Relaxed surfaces of AgCaI3 (C2/m)

Miller indices refer to the conventional cell with roughly a = 22.5 Å, b = 4.6 Å, c = 18.4 Å, beta = 121.2°. A slab's termination, or an adsorbate's site, needn't be the most stable one. Unless it was free, the lattice is the bulk crystal's, which may come from another functional.

A (001) slab (4 Ag, 4 Ca and 12 I atoms), relaxed in r2SCAN with the first 8 atoms held:
20
Lattice="4.5981 0 0 -2.2991 11.2408 0 0 0 28.179" pbc="T T F"
Ag 2.299 5.746 11.387
I 2.299 8.655 11.431
I 2.299 1.185 11.95
I 0 4.876 12.767
I 0 9.648 15.367
I 2.299 5.964 16.223
I 0 2.187 16.729
Ag 2.299 10.519 16.764
I 0 8.039 7.493
I 0 0.506 8.326
I 2.299 4.27 8.853
Ag 2.299 7.185 8.892
Ca 0 10.137 9.761
Ca 0 2.781 10.508
Ca 0 7.562 17.645
Ca 2.299 3.674 18.404
Ag 0 0.723 19.264
I 2.299 9.051 19.297
I 0 5.286 19.836
I 2.299 1.572 20.667

A (10-2) slab (12 Ag, 12 Ca and 36 I atoms), relaxed in r2SCAN:
60
Lattice="4.5981 0 0 0 38.7541 0 0 0 31.7312" pbc="T T F"
I 2.299 19.597 8.91
I 0 38.561 9.069
I 0 15.351 9.332
I 2.299 3.829 9.365
I 0 34.51 9.942
Ca 2.299 36.489 10.067
Ag 0 2.446 10.265
Ca 2.299 16.971 10.473
Ag 0 20.025 10.513
I 0 22.832 11.319
I 0 6.851 11.735
Ag 0 0.097 11.985
I 2.299 26.655 12.047
Ca 2.299 4.775 12.297
I 0 17.935 12.549
I 0 30.505 12.766
I 2.299 37.502 12.935
I 0 2.745 13.179
Ag 0 20.706 13.337
Ca 2.299 23.772 13.339
I 2.299 9.957 13.813
Ca 0 27.672 13.959
I 0 13.957 14.087
Ag 2.299 30.687 14.41
Ca 0 7.914 14.702
I 2.299 21.122 14.924
Ag 2.299 12.595 15.016
I 0 24.784 15.209
I 2.299 5.861 15.29
I 2.299 33.312 15.639
I 2.299 28.305 16.092
I 2.299 17.002 16.442
I 0 36.833 16.522
Ag 2.299 10.268 16.715
I 2.299 1.742 16.808
Ca 0 14.949 17.029
Ag 2.299 30.93 17.321
I 0 8.907 17.644
Ca 0 33.945 17.773
I 2.299 12.906 17.918
Ag 0 2.157 18.394
Ca 2.299 37.845 18.393
I 0 20.118 18.553
I 2.299 24.115 18.796
I 0 31.113 18.965
I 0 4.929 19.182
Ca 2.299 18.089 19.434
Ag 0 22.766 19.747
I 2.299 34.962 19.685
I 0 16.012 19.996
I 0 0.032 20.412
Ag 0 2.839 21.218
Ca 2.299 5.892 21.259
Ag 0 20.417 21.467
Ca 2.299 25.129 21.664
I 0 27.108 21.789
I 0 7.512 22.399
I 2.299 19.034 22.366
I 0 23.057 22.662
I 2.299 3.266 22.821

A (20-3) slab (8 Ag, 8 Ca and 24 I atoms), relaxed in r2SCAN:
40
Lattice="4.5981 0 0 -2.2991 28.8489 0 0 0 27.0704" pbc="T T F"
I 0 2.554 7.401
I 0 17.942 8.277
I 0 13.815 8.524
I 2.299 6.124 8.987
Ca 2.299 15.75 8.956
I 2.299 21.861 9.124
Ag 0 0.499 9.224
Ca 2.299 3.029 9.543
Ag 0 20.377 9.844
I 0 9.693 10.454
I 0 28.779 10.598
Ca 0 6.679 11.069
Ag 0 17.813 11.212
I 0 3.567 11.633
I 0 24.536 11.837
I 2.299 16.333 11.942
Ag 2.299 9.571 12.094
Ca 2.299 22.412 12.16
I 0 20.267 12.769
I 2.299 6.896 13.286
I 2.299 11.935 13.784
I 2.299 27.413 14.301
Ca 0 25.268 14.911
Ag 2.299 9.26 14.976
I 2.299 2.499 15.128
I 2.299 23.144 15.234
I 0 15.264 15.437
Ag 0 1.018 15.859
Ca 0 12.152 16.001
I 2.299 18.902 16.472
I 0 9.139 16.616
Ag 2.299 27.303 17.227
Ca 2.299 15.803 17.527
Ag 0 18.332 17.847
I 0 25.819 17.946
Ca 2.299 3.081 18.115
I 2.299 12.707 18.084
I 0 5.016 18.546
I 0 0.89 18.794
I 0 16.277 19.669

A (100) slab (8 Ag, 8 Ca and 24 I atoms), relaxed in r2SCAN:
40
Lattice="4.5981 0 0 0 18.4301 0 0 0 34.3084" pbc="T T F"
I 2.299 3.824 7.488
Ag 0 5.178 8.118
I 0 13.665 8.683
Ag 0 16.347 9.26
I 0 6.92 10.236
I 2.299 17.51 10.177
Ca 2.299 4.756 10.615
Ca 2.299 14.309 10.785
I 0 2.645 11.145
I 2.299 11.3 11.698
I 0 14.79 12.91
I 2.299 5.262 13.708
Ca 0 11.755 13.802
Ca 0 3.206 14.255
I 0 8.742 14.446
I 2.299 1.009 14.614
Ag 2.299 9.458 15.905
I 2.299 12.404 15.934
I 0 16.289 17.073
Ag 2.299 17.93 17.105
Ag 2.299 2.385 17.203
I 0 4.026 17.235
I 2.299 7.91 18.374
Ag 2.299 10.856 18.404
I 2.299 0.875 19.694
I 0 11.573 19.862
Ca 0 17.108 20.053
Ca 0 8.559 20.506
I 2.299 15.052 20.6
I 0 5.524 21.399
I 2.299 9.014 22.61
I 0 17.669 23.163
Ca 2.299 6.005 23.523
Ca 2.299 15.558 23.693
I 2.299 2.804 24.131
I 0 13.394 24.072
Ag 0 3.967 25.048
I 0 6.649 25.625
Ag 0 15.136 26.19
I 2.299 16.49 26.821
